Relaxed structures: P42/mnm RuO2(110) on Fm-3m Pd(100)

2 cells of RuO2(110) on 5 of Pd(100), with [1-10] along [01-3]; the film is strained by −0.9% and −2.5% in the plane and +0.7% along its normal. The learned potential PET-MAD placed the film on the substrate, for up to three pairs of terminations. DFT then relaxed up to 6 Å on each side of the interface, with the rest of the substrate held and the rest of the film rigid, and the same atoms of each slab alone.

The interface (32 O, 30 Pd and 16 Ru atoms), relaxed in r2SCAN+rVV10:
78
Lattice="2.7557 5.5115 0 -5.5115 2.7557 0 0 0 38.4" pbc="T T F"
Pd -1.376 1.379 7.617
Pd -4.132 4.134 7.617
Pd -1.376 4.134 7.617
Pd 1.38 4.134 7.617
Pd -1.376 6.89 7.617
Pd -5.511 2.756 9.536
Pd -2.755 2.756 9.536
Pd 0.001 2.756 9.536
Pd -2.755 5.512 9.536
Pd 0.001 5.512 9.536
Pd -1.377 1.379 11.468
Pd -4.132 4.135 11.468
Pd -1.377 4.135 11.468
Pd 1.379 4.135 11.468
Pd -1.377 6.891 11.468
Pd -2.744 2.755 13.418
Pd 0.013 2.753 13.4
Pd -2.747 5.519 13.401
Pd 0.004 5.512 13.392
Pd -2.749 8.258 13.407
Pd -1.358 1.354 15.331
Pd -4.118 4.151 15.332
Pd -1.328 4.155 15.341
Pd 1.366 4.109 15.362
Pd -1.382 6.874 15.371
Pd -2.639 2.813 17.137
Pd 2.708 5.434 17.259
Pd 0.152 2.801 17.396
Pd -2.681 5.485 17.401
Pd -0.008 5.482 17.434
O -0.302 1.294 18.821
O -3.138 2.594 18.985
O 0.145 5.688 19.817
Ru 0.984 3.928 20.029
Ru -1.779 5.329 20.016
O -2.627 7.084 19.982
Ru -1.749 1.88 20.096
Ru -4.527 3.265 20.128
O -0.934 3.59 20.091
O -3.671 4.94 20.123
O -0.403 1.173 21.342
O -3.146 2.516 21.34
O 1.012 4.001 21.969
O -1.731 5.382 21.977
O -1.209 2.983 23.228
O -3.962 4.361 23.222
Ru -0.367 4.672 23.219
Ru -3.118 6.055 23.216
Ru -0.365 1.224 23.261
Ru -3.119 2.601 23.256
O 0.481 6.356 23.268
O -2.277 7.739 23.262
O 1.013 3.983 24.485
O -1.743 5.361 24.485
O -0.366 1.227 25.175
O -3.121 2.605 25.175
Ru -1.743 1.917 26.404
Ru -4.498 3.295 26.404
O -0.895 3.611 26.424
Ru 1.014 3.983 26.442
O -3.65 4.989 26.424
Ru -1.742 5.361 26.442
O 0.167 5.734 26.425
O -2.589 7.111 26.425
O -0.365 1.23 27.626
O -3.121 2.608 27.626
O 1.014 3.984 28.386
O -1.742 5.362 28.386
Ru -0.361 1.227 29.502
Ru -3.117 2.605 29.502
O -1.212 2.967 29.646
O -3.968 4.345 29.646
O 0.491 6.377 29.642
O -2.265 7.755 29.642
Ru -0.367 4.675 29.683
Ru -3.122 6.053 29.683
O 1.01 3.987 30.803
O -1.746 5.364 30.803

The strained slab of P42/mnm RuO2(110) alone (32 O and 16 Ru atoms), relaxed in r2SCAN+rVV10:
48
Lattice="2.7557 5.5115 0 -5.5115 2.7557 0 0 0 25.6" pbc="T T F"
O -0.343 1.224 6.826
O -3.099 2.602 6.826
Ru -1.72 1.915 7.924
Ru -4.476 3.292 7.924
O -0.868 3.619 8.006
O -3.623 4.997 8.006
O 0.183 5.721 8.008
O -2.572 7.099 8.008
Ru 1.036 3.981 8.15
Ru -1.72 5.359 8.15
O -0.343 1.225 9.243
O -3.098 2.603 9.243
O 1.035 3.979 10.011
O -1.721 5.357 10.011
Ru -0.343 1.224 11.175
Ru -3.099 2.602 11.175
O -1.189 2.976 11.198
O -3.945 4.354 11.198
Ru -0.343 4.668 11.238
Ru -3.099 6.046 11.238
O 0.503 6.36 11.197
O -2.253 7.738 11.197
O 1.035 3.98 12.456
O -1.721 5.357 12.456
O -0.343 1.223 13.146
O -3.099 2.601 13.146
Ru -1.721 1.913 14.375
Ru -4.476 3.291 14.375
O -0.872 3.608 14.395
Ru 1.036 3.98 14.413
O -3.628 4.985 14.395
Ru -1.72 5.358 14.413
O 0.189 5.73 14.397
O -2.567 7.108 14.397
O -0.343 1.226 15.598
O -3.099 2.604 15.598
O 1.036 3.98 16.357
O -1.72 5.358 16.357
Ru -0.339 1.223 17.474
Ru -3.095 2.601 17.474
O -1.19 2.964 17.618
O -3.946 4.342 17.618
O 0.513 6.374 17.614
O -2.243 7.752 17.614
Ru -0.345 4.671 17.655
Ru -3.1 6.049 17.655
O 1.032 3.983 18.775
O -1.724 5.361 18.775
